Relaxed structures: Fm-3m Ag(110) on P-1 In4Sn3O12(001)

10 cells of Ag(110) on 3 of In4Sn3O12(001), with [001] along [110]; the film is strained by −0.7% and −2.1% in the plane and +1.6% along its normal. The learned potential PET-MAD placed the film on the substrate, for up to three pairs of terminations. DFT then relaxed up to 6 Å on each side of the interface, with the rest of the substrate held and the rest of the film rigid, and the same atoms of each slab alone.

The interface (Ag80In48O144Sn36), relaxed in r2SCAN+rVV10:
308
Lattice="5.1666 6.1835 0 -13.3661 6.1835 0 0 0 48" pbc="T T F"
O -7.908 5.146 6.5
O -1.73 5.146 6.5
O -8.919 11.33 6.5
O -11.56 6.696 6.755
O -5.382 6.696 6.755
O 0.795 6.696 6.755
In -9.637 5.996 6.888
In -3.459 5.996 6.888
In 2.718 5.996 6.888
O -2.271 2.102 7.301
O -9.46 8.286 7.301
O -3.282 8.286 7.301
Sn -4.256 2.302 7.676
Sn 1.922 2.302 7.676
Sn -5.267 8.485 7.676
O -4.709 4.237 7.827
O 1.469 4.237 7.827
O -5.72 10.421 7.827
In -6.693 5.463 8.117
In -0.515 5.463 8.117
In -7.704 11.647 8.117
O 0.368 1.51 8.697
O -6.821 7.693 8.697
O -0.643 7.693 8.697
O -9.058 6.157 8.97
O -2.88 6.157 8.97
O 3.297 6.157 8.97
Sn -1.524 1.959 9.215
Sn -8.713 8.143 9.215
Sn -2.535 8.143 9.215
O -7.365 3.924 9.569
O -1.188 3.924 9.569
O -8.376 10.108 9.569
O -3.507 2.463 9.676
O -10.696 8.646 9.676
O -4.518 8.646 9.676
In -3.836 4.613 9.971
In 2.342 4.613 9.971
In -4.847 10.797 9.971
O -11.844 5.729 10.186
O -5.666 5.729 10.186
O 0.511 5.729 10.186
In -12.052 7.653 11.038
In -5.874 7.653 11.038
In 0.304 7.653 11.038
O -0.84 1.75 11.148
O -8.028 7.933 11.148
O -1.851 7.933 11.148
Sn -6.798 4.428 11.51
Sn -0.62 4.428 11.51
Sn -7.809 10.612 11.51
O -8.795 5.096 11.63
O -2.617 5.096 11.63
O 3.561 5.096 11.63
O -4.955 3.585 11.676
O 1.222 3.585 11.676
O -5.966 9.768 11.676
O -3.315 1.538 12.627
O -10.503 7.721 12.627
O -4.326 7.721 12.627
O -12.842 6.21 12.673
O -6.664 6.21 12.673
O -0.486 6.21 12.673
Sn -1.483 0.689 12.775
Sn -8.671 6.873 12.775
Sn -2.494 6.873 12.775
O -7.43 3.447 13.221
O -1.253 3.447 13.221
O -8.441 9.631 13.221
In -3.426 3.617 13.285
In 2.752 3.617 13.285
In -4.437 9.801 13.285
O -9.826 5.559 14.055
O -3.649 5.559 14.055
O 2.529 5.559 14.055
In -11.687 6.755 14.367
In -5.51 6.755 14.367
In 0.668 6.755 14.367
O -4.77 2.712 14.632
O 1.407 2.712 14.632
O -5.781 8.895 14.632
O -0.872 1.214 14.701
O -8.061 7.397 14.701
O -1.883 7.397 14.701
Sn -6.68 3.192 15.142
Sn -0.502 3.192 15.142
Sn -7.691 9.376 15.142
O -6.454 5.202 15.52
O -0.277 5.202 15.52
O -7.465 11.385 15.52
O -2.438 3.563 15.766
O -9.626 9.746 15.766
O -3.449 9.746 15.766
In -8.811 5.768 15.955
In -2.633 5.768 15.955
In 3.545 5.768 15.955
O -10.654 7.008 16.274
O -4.476 7.008 16.274
O 1.702 7.008 16.274
O -5.862 2.927 17.027
O 0.315 2.927 17.027
O -6.873 9.111 17.027
Sn -3.774 2.673 17.081
Sn -10.963 8.856 17.081
Sn -4.785 8.856 17.081
In -11.936 5.586 17.563
In -5.759 5.586 17.563
In 0.419 5.586 17.563
O -10.047 4.69 17.74
O -3.869 4.69 17.74
O 2.308 4.69 17.74
O -7.839 6.209 17.744
O -1.661 6.209 17.744
O 4.517 6.209 17.744
O -2.318 2.848 18.641
O -11.715 7.512 18.637
O -5.538 7.512 18.637
O 0.64 7.512 18.637
O -9.507 9.031 18.641
O -3.329 9.031 18.641
In -0.429 1.951 18.818
In -7.617 8.135 18.818
In -1.44 8.135 18.818
Sn -8.591 4.865 19.3
Sn -2.413 4.865 19.3
Sn 3.765 4.865 19.3
O -6.503 4.611 19.354
O -0.325 4.611 19.354
O -7.514 10.794 19.354
O -8.9 6.713 20.107
O -2.722 6.713 20.107
O 3.455 6.713 20.107
In -3.554 1.77 20.426
In -10.743 7.953 20.426
In -4.565 7.953 20.426
O -3.75 3.975 20.615
O 2.428 3.975 20.615
O -4.761 10.158 20.615
O 0.267 2.336 20.861
O -6.922 8.519 20.861
O -0.744 8.519 20.861
Sn -5.685 4.346 21.24
Sn 0.493 4.346 21.24
Sn -6.696 10.529 21.24
O -7.595 4.826 21.749
O -1.417 4.826 21.749
O -11.493 6.324 21.68
O -5.316 6.324 21.68
O 0.862 6.324 21.68
O -8.606 11.009 21.749
In -0.678 0.782 22.014
In -7.866 6.966 22.014
In -1.689 6.966 22.014
O -2.539 1.979 22.326
O -9.727 8.162 22.326
O -3.55 8.162 22.326
In -2.762 3.92 23.096
In -9.95 10.104 23.096
In -3.773 10.104 23.096
O -4.935 4.09 23.16
O 1.243 4.09 23.16
O -5.946 10.274 23.16
Sn -10.882 6.848 23.606
Sn -4.705 6.848 23.606
Sn 1.473 6.848 23.606
O 0.477 1.328 23.708
O -6.712 7.511 23.708
O -0.534 7.511 23.708
O -9.05 6 23.754
O -2.873 6 23.754
O 3.305 6 23.754
O -3.569 2.457 24.732
O -7.414 3.967 24.741
O -1.245 3.964 24.736
O -10.763 8.631 24.733
O -4.582 8.636 24.725
O -8.421 10.142 24.694
Sn -6.594 9.294 24.843
Sn -5.566 3.109 24.86
Sn 0.603 3.102 24.861
O -5.321 5.811 25.244
O -11.533 5.835 25.266
O 0.826 5.822 25.26
In 4.823 6.043 25.367
In -7.499 6.062 25.359
In -1.327 6.052 25.372
O -7.727 7.993 26.14
O -0.52 1.792 26.16
O -1.531 7.986 26.175
In -2.371 2.962 26.404
In -3.394 9.146 26.392
In -9.589 9.167 26.406
O 3.473 5.099 26.687
O -4.962 3.634 26.791
O 1.181 3.615 26.801
O -8.878 5.144 26.778
O -2.654 5.151 26.832
O -5.979 9.823 26.761
Sn -10.859 5.603 27.196
Sn -4.626 5.603 27.18
Sn 1.576 5.572 27.186
O -4.405 7.622 27.431
O 1.763 7.596 27.42
O -10.611 7.61 27.464
O -6.544 5.992 27.656
O -12.753 5.943 27.802
O -0.315 5.964 27.811
In 0.513 2.016 28.134
In -0.471 8.207 28.122
In -6.69 8.252 28.085
O -1.478 3.225 28.374
O -8.665 9.392 28.36
O -2.498 9.456 28.417
Sn -8.041 5.206 28.78
Sn -1.836 5.174 28.943
O -10.071 5.527 29.135
O 2.386 5.491 29.114
O -3.947 5.558 29.149
Sn -8.898 11.306 29.166
In -2.679 1.639 29.417
In -9.849 7.87 29.474
In -3.743 7.854 29.459
O -0.749 0.981 29.646
O -7.908 7.069 29.57
O -1.774 7.162 29.598
O -5.561 8.73 29.807
O 1.616 2.3 29.948
O -4.495 2.44 29.864
Ag -9.662 4.534 31.286
Ag 1.97 5.184 31.349
Ag -4.876 5.727 31.312
Ag -2.601 4.053 31.424
Ag -11.794 6.429 31.352
Ag -0.116 7.143 31.414
Ag -2.15 9.157 31.429
Ag -0.387 2.324 31.454
Ag -6.878 7.833 31.463
Ag -9.028 9.77 31.505
Ag -9.352 7.152 32.707
Ag -2.867 1.558 32.786
Ag 1.927 2.813 32.846
Ag -0.304 4.714 32.839
Ag -7.227 5.335 32.766
Ag 4.426 5.967 32.837
Ag -2.479 6.538 32.769
Ag -4.553 8.355 32.82
Ag -4.996 3.426 32.871
Ag -6.723 10.273 32.907
Ag -9.536 4.692 34.246
Ag 2.077 5.288 34.245
Ag -4.837 5.908 34.22
Ag -0.501 2.226 34.285
Ag -2.662 4.049 34.297
Ag -11.705 6.547 34.26
Ag -0.087 7.149 34.271
Ag -6.984 7.77 34.266
Ag -2.223 9.004 34.287
Ag -9.12 9.611 34.322
Ag -2.879 1.575 35.739
Ag 1.864 2.823 35.746
Ag -5.031 3.443 35.748
Ag -0.287 4.689 35.75
Ag -7.185 5.302 35.721
Ag 4.448 5.918 35.722
Ag -2.464 6.524 35.71
Ag -9.347 7.135 35.727
Ag -4.607 8.389 35.727
Ag -6.749 10.25 35.761
Ag -0.506 2.204 37.2
Ag -2.663 4.059 37.2
Ag -9.559 4.677 37.2
Ag 2.077 5.295 37.2
Ag -4.819 5.914 37.2
Ag -11.716 6.532 37.2
Ag -0.079 7.151 37.2
Ag -6.976 7.769 37.2
Ag -2.236 9.006 37.2
Ag -9.133 9.624 37.2
Ag -2.878 1.584 38.651
Ag 1.862 2.82 38.651
Ag -5.034 3.439 38.651
Ag -0.294 4.676 38.651
Ag -7.191 5.294 38.651
Ag 4.446 5.912 38.651
Ag -2.451 6.531 38.651
Ag -9.347 7.149 38.651
Ag -4.608 8.386 38.651
Ag -6.764 10.241 38.651
Ag -0.508 2.2 40.158
Ag -2.664 4.056 40.158
Ag -9.561 4.674 40.158
Ag 2.075 5.292 40.158
Ag -4.821 5.911 40.158
Ag -11.718 6.529 40.158
Ag -0.081 7.147 40.158
Ag -6.978 7.766 40.158
Ag -2.238 9.002 40.158
Ag -9.134 9.621 40.158
Ag -2.881 1.581 41.519
Ag 1.859 2.818 41.519
Ag -5.037 3.437 41.519
Ag -0.297 4.673 41.519
Ag -7.194 5.292 41.519
Ag 4.443 5.91 41.519
Ag -2.454 6.528 41.519
Ag -9.35 7.147 41.519
Ag -4.61 8.383 41.519
Ag -6.767 10.238 41.519

The strained slab of Fm-3m Ag(110) alone (Ag80), relaxed in r2SCAN+rVV10:
80
Lattice="5.1666 6.1835 0 -13.3661 6.1835 0 0 0 24" pbc="T T F"
Ag -0.505 2.219 6.944
Ag -2.665 4.069 6.945
Ag -9.56 4.687 6.943
Ag 2.066 5.293 6.944
Ag -4.823 5.92 6.944
Ag -11.712 6.549 6.943
Ag -0.086 7.154 6.944
Ag -6.982 7.773 6.944
Ag -2.239 9.012 6.944
Ag -9.144 9.62 6.945
Ag -2.877 1.589 8.298
Ag 1.861 2.829 8.32
Ag -5.034 3.445 8.306
Ag -0.296 4.687 8.316
Ag -7.19 5.301 8.308
Ag 4.445 5.919 8.293
Ag -2.453 6.541 8.311
Ag -9.346 7.155 8.317
Ag -4.61 8.396 8.305
Ag -6.767 10.252 8.297
Ag -0.511 2.205 9.82
Ag -2.666 4.062 9.821
Ag -9.562 4.681 9.821
Ag 2.081 5.305 9.821
Ag -4.82 5.921 9.821
Ag -11.72 6.535 9.82
Ag -0.078 7.16 9.82
Ag -6.975 7.779 9.819
Ag -2.238 9.012 9.822
Ag -9.131 9.634 9.82
Ag -2.878 1.593 11.268
Ag 1.863 2.829 11.268
Ag -5.035 3.449 11.268
Ag -0.293 4.684 11.266
Ag -7.191 5.304 11.266
Ag 4.446 5.921 11.268
Ag -2.449 6.538 11.267
Ag -9.347 7.159 11.267
Ag -4.606 8.393 11.269
Ag -6.764 10.248 11.268
Ag -0.507 2.211 12.738
Ag -2.664 4.066 12.738
Ag -9.56 4.684 12.738
Ag 2.076 5.303 12.738
Ag -4.82 5.921 12.738
Ag -11.717 6.539 12.738
Ag -0.08 7.158 12.738
Ag -6.977 7.776 12.738
Ag -2.237 9.013 12.738
Ag -9.133 9.631 12.738
Ag -2.879 1.591 14.189
Ag 1.861 2.827 14.189
Ag -5.035 3.446 14.189
Ag -0.295 4.683 14.189
Ag -7.192 5.301 14.189
Ag 4.445 5.919 14.189
Ag -2.452 6.538 14.189
Ag -9.348 7.156 14.189
Ag -4.609 8.393 14.189
Ag -6.765 10.248 14.189
Ag -0.509 2.207 15.696
Ag -2.665 4.062 15.696
Ag -9.562 4.681 15.696
Ag 2.074 5.299 15.696
Ag -4.822 5.918 15.696
Ag -11.719 6.536 15.696
Ag -0.082 7.154 15.696
Ag -6.979 7.773 15.696
Ag -2.239 9.009 15.696
Ag -9.135 9.628 15.696
Ag -2.881 1.588 17.057
Ag 1.858 2.825 17.057
Ag -5.038 3.443 17.057
Ag -0.298 4.68 17.057
Ag -7.195 5.298 17.057
Ag 4.442 5.917 17.057
Ag -2.455 6.535 17.057
Ag -9.351 7.154 17.057
Ag -4.611 8.39 17.057
Ag -6.768 10.245 17.057

The interface (Ag80In48O144Sn36), relaxed in r2SCAN+rVV10:
308
Lattice="5.1666 6.1835 0 -13.3661 6.1835 0 0 0 50.4" pbc="T T F"
O -9.258 6.325 7.359
O -3.081 6.325 7.359
O 3.097 6.325 7.359
Sn -1.984 1.909 8.105
O -3.868 2.599 8.133
Sn -9.173 8.092 8.105
Sn -2.995 8.092 8.105
O -11.057 8.782 8.133
O -4.879 8.782 8.133
O -7.559 3.777 8.254
O -1.381 3.777 8.254
O -8.569 9.961 8.254
In -9.957 4.721 8.536
In -3.779 4.721 8.536
In 2.399 4.721 8.536
O -11.799 5.727 8.914
O -5.621 5.727 8.914
O 0.556 5.727 8.914
O -0.847 1.602 9.739
In -12.066 7.658 9.699
In -5.889 7.658 9.699
In 0.289 7.658 9.699
O -8.036 7.786 9.739
O -1.858 7.786 9.739
Sn -6.777 4.452 10.096
Sn -0.599 4.452 10.096
Sn -7.788 10.636 10.096
O -8.795 5.099 10.264
O -2.618 5.099 10.264
O 3.56 5.099 10.264
O -4.983 3.542 10.359
O 1.194 3.542 10.359
O -5.994 9.726 10.359
O -3.283 1.539 11.216
O -10.472 7.723 11.216
O -4.294 7.723 11.216
O -12.842 6.222 11.325
O -6.665 6.222 11.325
O -0.487 6.222 11.325
Sn -8.667 6.831 11.452
Sn -2.489 6.831 11.452
Sn 3.688 6.831 11.452
O -7.442 3.483 11.85
O -1.264 3.483 11.85
O -8.452 9.666 11.85
In -3.429 3.615 11.906
In 2.749 3.615 11.906
In -4.44 9.799 11.906
O -9.839 5.556 12.7
O -3.661 5.556 12.7
O 2.516 5.556 12.7
In -11.687 6.755 13.004
In -5.51 6.755 13.004
In 0.668 6.755 13.004
O -0.872 1.214 13.339
O -4.77 2.712 13.27
O 1.407 2.712 13.27
O -8.061 7.397 13.339
O -1.883 7.397 13.339
O -5.781 8.895 13.27
Sn -6.68 3.192 13.779
Sn -0.502 3.192 13.779
Sn -7.691 9.376 13.779
O -6.454 5.202 14.157
O -0.277 5.202 14.157
O -7.465 11.385 14.157
O -2.438 3.563 14.404
O -9.626 9.746 14.404
O -3.449 9.746 14.404
In -8.811 5.768 14.593
In -2.633 5.768 14.593
In 3.545 5.768 14.593
O -10.654 7.008 14.912
O -4.476 7.008 14.912
O 1.702 7.008 14.912
Sn -3.774 2.673 15.718
O -5.862 2.927 15.665
O 0.315 2.927 15.665
Sn -10.963 8.856 15.718
Sn -4.785 8.856 15.718
O -6.873 9.111 15.665
In -11.936 5.586 16.2
In -5.759 5.586 16.2
In 0.419 5.586 16.2
O -10.047 4.69 16.378
O -3.869 4.69 16.378
O 2.308 4.69 16.378
O -7.839 6.209 16.382
O -1.661 6.209 16.382
O 4.517 6.209 16.382
O -2.318 2.848 17.279
O -11.715 7.512 17.274
O -5.538 7.512 17.274
O 0.64 7.512 17.274
O -9.507 9.031 17.279
O -3.329 9.031 17.279
In -0.429 1.951 17.456
In -7.617 8.135 17.456
In -1.44 8.135 17.456
Sn -8.591 4.865 17.938
Sn -2.413 4.865 17.938
Sn 3.765 4.865 17.938
O -6.503 4.611 17.991
O -0.325 4.611 17.991
O -7.514 10.794 17.991
O -8.9 6.713 18.744
O -2.722 6.713 18.744
O 3.455 6.713 18.744
In -3.554 1.77 19.063
In -10.743 7.953 19.063
In -4.565 7.953 19.063
O -3.75 3.975 19.252
O 2.428 3.975 19.252
O -4.761 10.158 19.252
O 0.267 2.336 19.499
O -6.922 8.519 19.499
O -0.744 8.519 19.499
Sn -5.685 4.346 19.877
Sn 0.493 4.346 19.877
Sn -6.696 10.529 19.877
O -11.493 6.324 20.317
O -5.316 6.324 20.317
O 0.862 6.324 20.317
O -7.595 4.826 20.386
O -1.417 4.826 20.386
O -8.606 11.009 20.386
In -0.678 0.782 20.652
In -7.866 6.966 20.652
In -1.689 6.966 20.652
O -2.539 1.979 20.964
O -9.727 8.162 20.964
O -3.55 8.162 20.964
In -2.762 3.92 21.734
In -9.95 10.104 21.734
In -3.773 10.104 21.734
O -4.935 4.09 21.797
O 1.243 4.09 21.797
O -5.946 10.274 21.797
Sn -10.882 6.848 22.243
Sn -4.705 6.848 22.243
Sn 1.473 6.848 22.243
O 0.477 1.328 22.345
O -6.712 7.511 22.345
O -0.534 7.511 22.345
O -9.05 6 22.391
O -2.873 6 22.391
O 3.305 6 22.391
O -7.41 3.953 23.343
O -1.232 3.953 23.343
O -8.421 10.136 23.343
O -3.57 2.441 23.389
O -10.759 8.625 23.389
O -4.581 8.625 23.389
Sn -5.578 3.104 23.491
Sn 0.6 3.104 23.491
Sn -6.589 9.287 23.491
O -11.525 5.862 23.937
O -5.347 5.862 23.937
O 0.83 5.862 23.937
In -7.521 6.032 24
In -1.343 6.032 24
In 4.834 6.032 24
O -0.555 1.79 24.77
O -7.743 7.973 24.77
O -1.566 7.973 24.77
In -2.416 2.986 25.082
In -9.604 9.17 25.082
In -3.427 9.17 25.082
O -8.865 5.126 25.348
O -2.688 5.126 25.348
O 3.49 5.126 25.348
O -4.967 3.628 25.417
O 1.211 3.628 25.417
O -5.978 9.812 25.417
Sn -10.779 5.621 25.843
Sn -4.609 5.614 25.847
Sn 1.583 5.622 25.835
O -10.54 7.61 26.263
O -4.359 7.6 26.26
O 1.818 7.61 26.26
O -6.551 6.004 26.447
O -0.357 5.985 26.404
O -12.72 5.984 26.461
In 0.439 2.007 26.66
In -6.742 8.198 26.657
In -0.566 8.193 26.655
O -1.439 3.208 27.03
O -8.621 9.39 27.033
O -2.454 9.408 27.015
Sn -7.895 5.088 27.726
Sn -1.717 5.1 27.659
O -3.759 5.239 27.689
O -9.944 5.296 27.696
O 2.406 5.296 27.695
Sn -8.912 11.263 27.739
In -2.715 1.764 28.394
O -4.766 2.44 28.436
O 1.409 2.472 28.434
O -1.804 7.119 28.355
In -9.898 7.969 28.382
In -3.709 7.98 28.363
O -5.771 8.65 28.432
O -0.798 0.917 28.451
O -7.989 7.091 28.502
O -6.499 5.079 29.195
O -0.391 5.116 29.203
O -7.543 11.29 29.255
In -4.542 4.455 29.504
In 1.59 4.48 29.491
O -9.786 9.901 29.506
O -3.596 9.904 29.51
In -5.576 10.663 29.492
O -2.609 3.626 29.579
Sn 0.701 1.167 29.927
Sn -6.439 7.292 29.912
Sn -0.334 7.304 29.902
O -10.735 6.739 30.036
O -4.502 6.729 30.011
O 1.596 6.687 30.055
O -5.527 2.998 30.929
O 0.565 3.068 30.901
O -6.597 9.175 30.91
In -7.438 4.077 31.09
In -1.32 4.216 31.098
In -8.481 10.346 31.085
O -1.569 6.417 31.205
O -0.356 0.211 31.34
O -7.211 6.204 31.41
Ag -3.672 3.33 32.722
Ag -3.159 8.098 32.721
Ag -5.288 10.005 32.747
Ag -1.497 1.512 32.761
Ag 1.21 4.585 32.875
Ag -10.063 8.952 32.939
Ag -5.593 5.395 32.969
Ag -12.427 5.877 33.102
Ag -7.925 7.238 33.133
Ag -0.87 6.493 33.235
Ag -8.134 4.498 34.116
Ag -1.275 3.891 34.168
Ag -5.927 2.83 34.321
Ag 3.555 5.25 34.293
Ag 0.959 2.152 34.373
Ag -3.33 5.814 34.406
Ag -10.191 6.445 34.434
Ag 1.466 7.119 34.389
Ag -5.456 7.743 34.429
Ag -7.649 9.626 34.375
Ag -1.381 1.519 35.799
Ag -3.569 3.37 35.799
Ag 1.146 4.619 35.751
Ag -5.757 5.23 35.801
Ag -3.091 8.319 35.791
Ag -10.029 8.944 35.826
Ag -5.271 10.192 35.786
Ag -12.612 5.865 35.879
Ag -0.96 6.479 35.902
Ag -7.86 7.09 35.867
Ag -1.198 3.991 37.218
Ag -8.096 4.606 37.219
Ag 3.532 5.224 37.246
Ag 0.97 2.167 37.288
Ag -5.922 2.778 37.28
Ag -3.358 5.837 37.288
Ag -10.238 6.471 37.322
Ag 1.414 7.094 37.304
Ag -5.482 7.721 37.299
Ag -7.651 9.57 37.279
Ag -1.401 1.529 38.748
Ag -3.557 3.384 38.748
Ag 1.183 4.62 38.748
Ag -5.714 5.239 38.748
Ag -12.61 5.857 38.748
Ag -0.974 6.476 38.748
Ag -7.871 7.094 38.748
Ag -3.131 8.331 38.748
Ag -10.027 8.949 38.748
Ag -5.287 10.186 38.748
Ag 0.967 2.146 40.198
Ag -5.929 2.764 40.198
Ag -1.189 4 40.198
Ag -8.086 4.619 40.198
Ag 3.551 5.237 40.198
Ag -3.346 5.856 40.198
Ag -10.242 6.474 40.198
Ag 1.394 7.092 40.198
Ag -5.502 7.711 40.198
Ag -7.659 9.566 40.198
Ag -1.403 1.525 41.705
Ag -3.559 3.381 41.705
Ag 1.181 4.617 41.705
Ag -5.716 5.236 41.705
Ag -12.612 5.854 41.705
Ag -0.976 6.472 41.705
Ag -7.872 7.091 41.705
Ag -3.132 8.327 41.705
Ag -10.029 8.946 41.705
Ag -5.289 10.182 41.705
Ag 0.965 2.143 43.067
Ag -5.932 2.761 43.067
Ag -1.192 3.998 43.067
Ag -8.088 4.617 43.067
Ag 3.548 5.235 43.067
Ag -3.348 5.853 43.067
Ag -10.245 6.472 43.067
Ag 1.392 7.09 43.067
Ag -5.505 7.708 43.067
Ag -7.662 9.563 43.067
